Relaxed structures from a DFT study of PF5 adsorbed on hydroxylated α-Al2O3(0001), with 15.3 bridging OH per nm²

They can include metastable forms and reference structures, such as a clean host or a free molecule. Learned potentials proposed many of the starting structures, and made any amorphous part.

The free adsorbate (5 F and 1 P atoms), relaxed in r2SCAN+rVV10:
6
pbc="F F F"
P 0 0 0
F -1.182 0.041 -0.991
F -0.829 -0.957 0.949
F 0.093 1.043 1.133
F 1.088 -1.084 -0.142
F 0.829 0.957 -0.949

A slab (49 Al, 5 F, 21 H, 84 O and 1 P atoms), relaxed in r2SCAN+rVV10 with the first 35 atoms held:
160
Lattice="12.5758 0 0 -6.2879 10.891 0 0 0 28" pbc="T T F"
Al 0.001 0 5
Al 8.085 1.556 5
Al 3.594 3.112 5
Al -0.897 4.668 5
Al 7.187 6.224 5
Al 2.696 7.78 5
Al -1.796 9.335 5
O 11.002 0.59 5.137
O 1.299 1.069 5.137
O 3.871 1.453 5.137
O 6.511 2.146 5.137
O 9.383 2.625 5.137
O -0.621 3.009 5.137
O 2.019 3.702 5.137
O 4.892 4.181 5.137
O 7.464 4.565 5.137
O -2.472 5.258 5.137
O 0.401 5.737 5.137
O 2.972 6.121 5.137
O 5.612 6.814 5.137
O -4.091 7.293 5.137
O -1.519 7.677 5.137
O 1.121 8.369 5.137
O 3.994 8.848 5.137
O 6.565 9.233 5.137
O -3.37 9.925 5.137
O -0.498 10.404 5.137
O 2.074 10.789 5.137
Al 5.391 1.038 6.002
Al 0.899 2.594 6.002
Al 8.984 4.149 6.002
Al 4.492 5.705 6.002
Al 0.001 7.261 6.002
Al -4.49 8.817 6.002
Al 3.594 10.373 6.002
Al 2.693 0.52 6.278
Al 10.78 2.075 6.282
Al 6.29 3.633 6.278
Al 1.796 5.186 6.284
Al -2.694 6.74 6.281
Al 5.393 8.298 6.282
Al 0.899 9.855 6.279
O 4.268 0.068 7.269
O 6.788 0.559 7.274
O 9.595 0.928 7.278
O -0.215 1.62 7.277
O 2.297 2.116 7.274
O 5.103 2.491 7.277
O 7.868 3.176 7.275
O 10.383 3.67 7.276
O 0.615 4.047 7.275
O 3.378 4.737 7.28
O 5.891 5.226 7.275
O 8.701 5.598 7.276
O -1.112 6.291 7.279
O 1.399 6.794 7.294
O 4.212 7.163 7.288
O 6.972 7.841 7.279
O -3.093 8.335 7.274
O -0.277 8.715 7.291
O 2.482 9.394 7.289
O 4.988 9.886 7.286
O -4.777 10.265 7.277
Al 8.085 1.559 8.148
Al -1.812 9.335 8.141
Al 3.586 3.115 8.152
Al -0.895 4.667 8.154
Al 7.192 6.216 8.153
Al 2.706 7.778 8.159
Al -6.285 10.889 8.153
Al 5.372 1.064 8.592
Al 0.896 2.59 8.612
Al 8.987 4.144 8.614
Al 4.498 5.699 8.615
Al 0 7.261 8.62
Al -4.5 8.809 8.615
Al 3.6 10.374 8.617
O -0.73 10.315 9.422
O 8.355 0.087 9.458
O 11.198 0.477 9.455
O 1.116 0.958 9.46
O 3.863 1.677 9.458
O 6.7 2.019 9.46
O 9.199 2.505 9.452
O -0.619 3.233 9.459
O 2.205 3.587 9.46
O 4.712 4.069 9.464
O 7.467 4.779 9.461
O -2.283 5.143 9.464
O 0.218 5.63 9.46
O 2.968 6.345 9.453
O 5.808 6.695 9.458
O 8.307 7.18 9.465
O -1.517 7.904 9.462
O 1.333 8.297 9.524
O 3.788 8.76 9.536
O 6.559 9.448 9.466
O -3.196 9.804 9.467
Al 0.797 9.9 10.267
Al 2.693 0.513 10.39
Al 10.794 2.076 10.393
Al 6.302 3.614 10.393
Al 1.798 5.168 10.393
Al -2.688 6.733 10.394
Al 5.415 8.279 10.403
Al 12.557 0.017 10.722
Al 8.094 1.561 10.727
Al 3.58 3.125 10.723
Al -0.916 4.684 10.73
Al 7.175 6.229 10.726
Al 2.712 7.741 10.747
Al -1.831 9.343 10.725
O 7.003 0.375 11.548
O 9.641 1.104 11.511
O 4.261 7.255 11.535
O -0.237 8.906 11.521
H 4.804 0.619 11.638
O -0.411 1.539 11.618
O 2.446 1.995 11.599
O 5.121 2.631 11.566
O 7.665 3.071 11.622
O -2.052 3.56 11.593
O 0.625 4.204 11.563
O 3.17 4.641 11.616
O 6.053 5.091 11.605
O 8.716 5.762 11.567
O -1.311 6.212 11.619
O 1.53 6.659 11.553
H -0.554 6.821 11.636
O 6.776 7.755 11.622
O -2.933 8.216 11.619
O 5.132 9.777 11.604
O -4.769 10.427 11.564
O -2.215 10.871 11.614
H 0.344 2.15 11.652
H 8.424 3.677 11.667
H 3.909 5.27 11.66
H 7.526 8.371 11.662
H 3.375 9.761 11.879
O 2.576 9.214 12.125
H -0.086 9.157 12.436
H 7.166 0.15 12.466
H 9.809 1.1 12.452
H 2.798 1.731 12.452
H 5.283 2.888 12.473
H -1.74 3.268 12.452
H 0.813 4.409 12.479
H 6.42 4.827 12.452
H 8.881 5.993 12.481
H 1.749 6.481 12.47
H 4.43 7.436 12.463
H -2.56 7.939 12.459
H 5.433 9.52 12.481
H -4.611 10.656 12.48
F 1.003 9.758 13.841
F 1.997 7.701 13.888
F 4.071 8.667 13.928
P 2.541 9.209 13.905
F 3.077 10.728 13.874
F 2.496 9.235 15.486

A slab (49 Al, 5 F, 21 H, 84 O and 1 P atoms), relaxed in r2SCAN+rVV10 with the first 35 atoms held:
160
Lattice="12.5758 0 0 -6.2879 10.891 0 0 0 28" pbc="T T F"
Al 0.001 0 5
Al 8.085 1.556 5
Al 3.594 3.112 5
Al -0.897 4.668 5
Al 7.187 6.224 5
Al 2.696 7.78 5
Al -1.796 9.335 5
O 11.002 0.59 5.137
O 1.299 1.069 5.137
O 3.871 1.453 5.137
O 6.511 2.146 5.137
O 9.383 2.625 5.137
O -0.621 3.009 5.137
O 2.019 3.702 5.137
O 4.892 4.181 5.137
O 7.464 4.565 5.137
O -2.472 5.258 5.137
O 0.401 5.737 5.137
O 2.972 6.121 5.137
O 5.612 6.814 5.137
O -4.091 7.293 5.137
O -1.519 7.677 5.137
O 1.121 8.369 5.137
O 3.994 8.848 5.137
O 6.565 9.233 5.137
O -3.37 9.925 5.137
O -0.498 10.404 5.137
O 2.074 10.789 5.137
Al 5.391 1.038 6.002
Al 0.899 2.594 6.002
Al 8.984 4.149 6.002
Al 4.492 5.705 6.002
Al 0.001 7.261 6.002
Al -4.49 8.817 6.002
Al 3.594 10.373 6.002
Al 2.697 0.521 6.278
Al 10.779 2.073 6.283
Al 6.289 3.629 6.281
Al 1.8 5.186 6.282
Al -2.694 6.743 6.28
Al 5.388 8.299 6.278
Al 0.899 9.855 6.282
O 4.275 0.065 7.275
O 6.79 0.558 7.276
O 9.599 0.935 7.275
O -0.215 1.625 7.28
O 2.298 2.114 7.275
O 5.109 2.486 7.276
O 7.871 3.179 7.28
O 10.382 3.682 7.294
O 0.619 4.052 7.288
O 3.379 4.729 7.279
O 5.89 5.224 7.274
O 8.706 5.603 7.291
O -1.111 6.282 7.289
O 1.395 6.774 7.286
O 4.206 7.153 7.277
O 6.963 7.847 7.269
O -3.093 8.338 7.274
O -0.285 8.707 7.278
O 2.48 9.399 7.277
O 4.991 9.895 7.274
O -4.778 10.27 7.277
Al 7.171 6.224 8.141
Al -1.796 9.338 8.147
Al 12.569 0.004 8.152
Al 8.088 1.555 8.154
Al 3.599 3.104 8.152
Al -0.887 4.666 8.159
Al 2.698 7.777 8.153
Al 5.394 1.032 8.614
Al 0.906 2.587 8.614
Al 8.984 4.149 8.62
Al 4.483 5.697 8.615
Al 0.007 7.262 8.617
Al -4.509 8.843 8.592
Al 3.591 10.369 8.612
O 8.253 7.203 9.422
O 8.364 0.121 9.459
O 11.189 0.474 9.46
O 1.119 0.957 9.464
O 3.875 1.667 9.46
O 6.7 2.031 9.464
O 9.201 2.518 9.46
O -0.625 3.233 9.452
O 2.216 3.583 9.457
O 4.714 4.068 9.465
O 7.466 4.792 9.463
O -2.26 5.185 9.524
O 0.195 5.649 9.536
O 2.966 6.335 9.466
O 5.788 6.692 9.467
O -1.526 7.867 9.458
O 1.317 8.255 9.455
O 3.811 8.736 9.46
O 6.558 9.456 9.458
O -3.18 9.798 9.46
O -0.681 10.284 9.452
Al -2.795 6.789 10.267
Al 2.709 0.502 10.392
Al 10.781 2.055 10.393
Al 6.295 3.621 10.393
Al 1.822 5.166 10.403
Al 5.388 8.292 10.39
Al 0.913 9.855 10.393
Al 12.563 0.013 10.723
Al 8.068 1.572 10.73
Al 3.582 3.117 10.726
Al -0.882 4.629 10.746
Al 7.153 6.231 10.725
Al 2.676 7.795 10.723
Al -1.786 9.34 10.727
O 0.668 4.142 11.534
O 8.747 5.795 11.523
O -2.878 8.156 11.546
O -0.24 8.883 11.511
O 6.932 0.448 11.593
O 9.608 1.092 11.563
O -0.423 1.529 11.616
O 2.46 1.979 11.604
O 5.124 2.649 11.566
O 7.672 3.1 11.619
O 10.513 3.547 11.552
H 8.429 3.709 11.636
O 3.183 4.643 11.622
O 6.051 5.104 11.619
O 1.539 6.663 11.606
O 4.214 7.315 11.564
O 6.768 7.759 11.614
H 7.499 8.399 11.637
O 2.284 9.317 11.618
O 5.141 9.774 11.599
O -4.76 10.409 11.564
O -2.216 10.851 11.622
H 4.831 0.565 11.666
H 0.317 2.157 11.659
H 3.934 5.258 11.661
H 3.039 9.927 11.652
H -0.216 6.646 11.881
O -1.016 6.102 12.126
H 8.896 6.05 12.438
H 7.245 0.155 12.452
H 9.797 1.297 12.478
H 2.825 1.716 12.452
H 5.29 2.877 12.48
H -1.847 3.37 12.47
H 0.835 4.322 12.462
H 6.424 4.827 12.459
H 1.844 6.405 12.481
H 4.374 7.541 12.48
H -2.713 7.929 12.464
H -0.07 8.875 12.452
H 5.491 9.51 12.452
H -4.596 10.664 12.473
F -2.581 6.678 13.841
F -1.631 4.603 13.886
F 0.464 5.524 13.93
P -1.054 6.097 13.905
F -0.486 7.605 13.875
F -1.1 6.124 15.486

A slab (49 Al, 5 F, 21 H, 84 O and 1 P atoms), relaxed in r2SCAN+rVV10 with the first 35 atoms held:
160
Lattice="12.5758 0 0 -6.2879 10.891 0 0 0 28" pbc="T T F"
Al 0.001 0 5
Al 8.085 1.556 5
Al 3.594 3.112 5
Al -0.897 4.668 5
Al 7.187 6.224 5
Al 2.696 7.78 5
Al -1.796 9.335 5
O 11.002 0.59 5.137
O 1.299 1.069 5.137
O 3.871 1.453 5.137
O 6.511 2.146 5.137
O 9.383 2.625 5.137
O -0.621 3.009 5.137
O 2.019 3.702 5.137
O 4.892 4.181 5.137
O 7.464 4.565 5.137
O -2.472 5.258 5.137
O 0.401 5.737 5.137
O 2.972 6.121 5.137
O 5.612 6.814 5.137
O -4.091 7.293 5.137
O -1.519 7.677 5.137
O 1.121 8.369 5.137
O 3.994 8.848 5.137
O 6.565 9.233 5.137
O -3.37 9.925 5.137
O -0.498 10.404 5.137
O 2.074 10.789 5.137
Al 5.391 1.038 6.002
Al 0.899 2.594 6.002
Al 8.984 4.149 6.002
Al 4.492 5.705 6.002
Al 0.001 7.261 6.002
Al -4.49 8.817 6.002
Al 3.594 10.373 6.002
Al 2.698 0.518 6.282
Al 10.781 2.075 6.279
Al 6.287 3.632 6.277
Al 1.798 5.187 6.283
Al -2.693 6.744 6.279
Al 5.39 8.298 6.285
Al 0.898 9.852 6.281
O 4.278 0.061 7.277
O 6.787 0.557 7.271
O 9.605 0.935 7.29
O -0.213 1.615 7.289
O 2.294 2.108 7.285
O 5.105 2.487 7.273
O 7.861 3.18 7.267
O 10.383 3.67 7.275
O 0.612 4.039 7.279
O 3.378 4.732 7.277
O 5.89 5.23 7.275
O 8.696 5.603 7.278
O -1.114 6.286 7.278
O 1.4 6.78 7.279
O 4.208 7.159 7.278
O 6.971 7.85 7.281
O -3.091 8.336 7.275
O -0.281 8.708 7.277
O 2.482 9.401 7.279
O 4.992 9.905 7.294
O -4.771 10.274 7.289
Al 8.069 1.556 8.138
Al -0.897 4.669 8.149
Al 3.598 3.11 8.15
Al 7.179 6.229 8.153
Al 2.698 7.778 8.155
Al -1.79 9.327 8.152
Al -6.277 10.89 8.162
Al 5.383 1.029 8.611
Al 0.907 2.591 8.617
Al 8.964 4.176 8.591
Al 4.489 5.705 8.613
Al 0.004 7.252 8.615
Al -4.484 8.812 8.616
Al 3.593 10.373 8.621
O 9.15 2.538 9.416
O 8.356 0.122 9.45
O 11.218 0.513 9.523
O 1.095 0.977 9.531
O 3.869 1.67 9.455
O 6.684 2.027 9.462
O -0.623 3.196 9.467
O 2.212 3.591 9.456
O 4.71 4.072 9.459
O 7.455 4.791 9.457
O -2.282 5.127 9.463
O 0.218 5.612 9.461
O 2.975 6.345 9.464
O 5.797 6.702 9.464
O 8.306 7.181 9.466
O -1.514 7.886 9.462
O 1.311 8.251 9.464
O 3.813 8.747 9.469
O 6.56 9.456 9.46
O -3.171 9.806 9.456
O -0.675 10.29 9.461
Al 10.673 2.116 10.266
Al 2.729 0.504 10.401
Al 6.288 3.628 10.389
Al 1.81 5.181 10.399
Al -2.681 6.724 10.393
Al 5.391 8.286 10.402
Al 0.905 9.844 10.389
Al 8.041 1.565 10.719
Al 3.581 3.13 10.717
Al -0.894 4.664 10.729
Al 7.172 6.238 10.724
Al 2.676 7.793 10.73
Al -1.806 9.339 10.724
Al -6.265 10.858 10.752
O 9.631 1.119 11.479
O 0.649 4.196 11.547
O -4.707 10.375 11.526
O 6.944 0.434 11.614
O 2.447 1.996 11.57
O 5.117 2.649 11.558
O 7.663 3.091 11.61
O -1.986 3.478 11.56
H 8.405 3.717 11.644
O 3.183 4.648 11.62
O 6.038 5.109 11.599
O 8.714 5.744 11.563
O -1.317 6.177 11.626
O 1.544 6.663 11.601
O 4.217 7.324 11.571
O 6.766 7.756 11.62
O -2.929 8.203 11.606
O -0.264 8.867 11.563
O 2.279 9.322 11.619
O 5.139 9.784 11.597
H 3.038 9.929 11.636
O -2.198 10.864 11.62
H 4.841 0.588 11.661
H 3.937 5.259 11.654
H -0.561 6.786 11.668
H 7.514 8.376 11.654
H 0.63 2.016 11.893
O -0.136 1.424 12.123
H 9.822 1.26 12.409
H 7.318 0.162 12.455
H 2.704 1.772 12.468
H 5.276 2.868 12.476
H -1.719 3.271 12.46
H 0.786 4.331 12.485
H 6.388 4.843 12.452
H 8.882 5.985 12.474
H 1.883 6.383 12.455
H 4.393 7.548 12.485
H -2.562 7.937 12.452
H -0.098 9.102 12.476
H 5.431 9.573 12.489
H -4.538 10.485 12.463
F 10.8 1.034 13.814
P -0.197 1.361 13.91
F -0.524 2.95 13.89
F 6.413 10.668 13.868
F 1.379 1.681 13.962
F -0.273 1.337 15.491

A slab (49 Al, 5 F, 21 H, 84 O and 1 P atoms), relaxed in r2SCAN+rVV10 with the first 35 atoms held:
160
Lattice="12.5758 0 0 -6.2879 10.891 0 0 0 28" pbc="T T F"
Al 0.001 0 5
Al 8.085 1.556 5
Al 3.594 3.112 5
Al -0.897 4.668 5
Al 7.187 6.224 5
Al 2.696 7.78 5
Al -1.796 9.335 5
O 11.002 0.59 5.137
O 1.299 1.069 5.137
O 3.871 1.453 5.137
O 6.511 2.146 5.137
O 9.383 2.625 5.137
O -0.621 3.009 5.137
O 2.019 3.702 5.137
O 4.892 4.181 5.137
O 7.464 4.565 5.137
O -2.472 5.258 5.137
O 0.401 5.737 5.137
O 2.972 6.121 5.137
O 5.612 6.814 5.137
O -4.091 7.293 5.137
O -1.519 7.677 5.137
O 1.121 8.369 5.137
O 3.994 8.848 5.137
O 6.565 9.233 5.137
O -3.37 9.925 5.137
O -0.498 10.404 5.137
O 2.074 10.789 5.137
Al 5.391 1.038 6.002
Al 0.899 2.594 6.002
Al 8.984 4.149 6.002
Al 4.492 5.705 6.002
Al 0.001 7.261 6.002
Al -4.49 8.817 6.002
Al 3.594 10.373 6.002
Al 2.695 0.519 6.279
Al 10.779 2.075 6.28
Al 6.29 3.632 6.281
Al 1.797 5.188 6.28
Al -2.695 6.742 6.282
Al 5.39 8.298 6.282
Al 0.9 9.854 6.281
O 4.276 0.064 7.282
O 6.788 0.558 7.278
O 9.597 0.932 7.278
O -0.217 1.622 7.277
O 2.298 2.116 7.273
O 5.105 2.487 7.278
O 7.868 3.177 7.279
O 10.381 3.671 7.277
O 0.613 4.046 7.279
O 3.377 4.735 7.277
O 5.891 5.227 7.279
O 8.699 5.601 7.28
O -1.114 6.29 7.283
O 1.399 6.782 7.28
O 4.208 7.156 7.28
O 6.971 7.845 7.282
O -3.091 8.339 7.28
O -0.282 8.712 7.281
O 2.479 9.399 7.281
O 4.993 9.893 7.278
O -4.773 10.268 7.28
Al 0 0 8.15
Al 3.592 3.114 8.141
Al -1.793 9.331 8.148
Al 8.087 1.555 8.151
Al -0.901 4.667 8.153
Al 7.188 6.221 8.156
Al 2.698 7.778 8.155
Al 5.392 1.039 8.605
Al 0.892 2.602 8.605
Al 8.979 4.151 8.614
Al 4.492 5.708 8.615
Al 0.001 7.258 8.615
Al -4.496 8.813 8.612
Al 3.592 10.372 8.614
O 8.358 0.119 9.463
O 11.188 0.478 9.465
O 1.112 0.974 9.452
O 3.861 1.667 9.459
O 6.695 2.034 9.461
O 9.196 2.519 9.463
O -0.626 3.233 9.461
O 2.206 3.59 9.458
O 4.706 4.07 9.46
O 7.461 4.789 9.466
O -2.288 5.146 9.468
O 0.216 5.628 9.471
O 2.973 6.341 9.467
O 5.798 6.705 9.47
O 8.302 7.188 9.47
O -1.521 7.899 9.467
O 1.306 8.254 9.47
O 3.809 8.743 9.47
O 6.57 9.461 9.467
O -3.183 9.811 9.473
O -0.689 10.301 9.475
Al 2.683 0.512 10.347
Al 10.775 2.071 10.386
Al 6.292 3.63 10.399
Al 1.801 5.18 10.389
Al -2.694 6.737 10.394
Al 5.396 8.303 10.399
Al 0.907 9.85 10.391
Al -0.014 0.029 10.724
Al 8.063 1.577 10.721
Al 3.584 3.129 10.704
Al -0.918 4.683 10.727
Al 7.162 6.243 10.731
Al 2.678 7.795 10.73
Al -1.813 9.341 10.72
H 4.887 0.613 11.496
F 2.485 1.993 11.539
O 5.109 2.649 11.537
O 4.109 0.03 11.62
O 6.922 0.45 11.594
O 9.6 1.095 11.563
O -0.43 1.55 11.619
O 7.66 3.095 11.625
O -2.053 3.557 11.604
O 0.628 4.181 11.564
O 3.156 4.62 11.629
O 6.027 5.112 11.6
O 8.707 5.773 11.57
O -1.32 6.206 11.628
O 1.55 6.656 11.61
O 4.218 7.329 11.573
O 6.768 7.768 11.63
O -2.944 8.237 11.616
O -0.276 8.882 11.569
O 2.267 9.318 11.629
O 5.157 9.788 11.614
O -4.743 10.51 11.564
H 0.278 2.212 11.658
H 8.412 3.71 11.655
H 3.921 5.219 11.681
H -0.563 6.816 11.652
H 7.527 8.374 11.666
H 3.017 9.937 11.661
H 7.254 0.202 12.459
H 9.777 1.326 12.474
H 5.237 2.718 12.483
H -1.693 3.283 12.451
H 0.816 4.39 12.479
H 6.352 4.826 12.457
H 8.873 5.993 12.485
H 1.919 6.379 12.452
H 4.388 7.566 12.484
H -2.58 7.952 12.457
H -0.079 9.085 12.483
H 5.535 9.52 12.455
H -4.631 10.819 12.468
H 3.954 0.602 13.039
O 4.127 1.204 13.855
F 1.983 0.413 14.198
F 1.833 2.621 14.329
P 2.942 1.618 14.755
F 3.778 2.824 15.378
F 2.77 1.015 16.175

The free adsorbate (5 F and 1 P atoms), relaxed in r2SCAN+rVV10:
6
pbc="F F F"
P 0.001 -0.001 -0.031
F -1.433 0.509 -0.415
F -0.507 -1.451 -0.352
F -0.037 0.02 1.493
F 1.452 -0.519 -0.331
F 0.524 1.442 -0.365
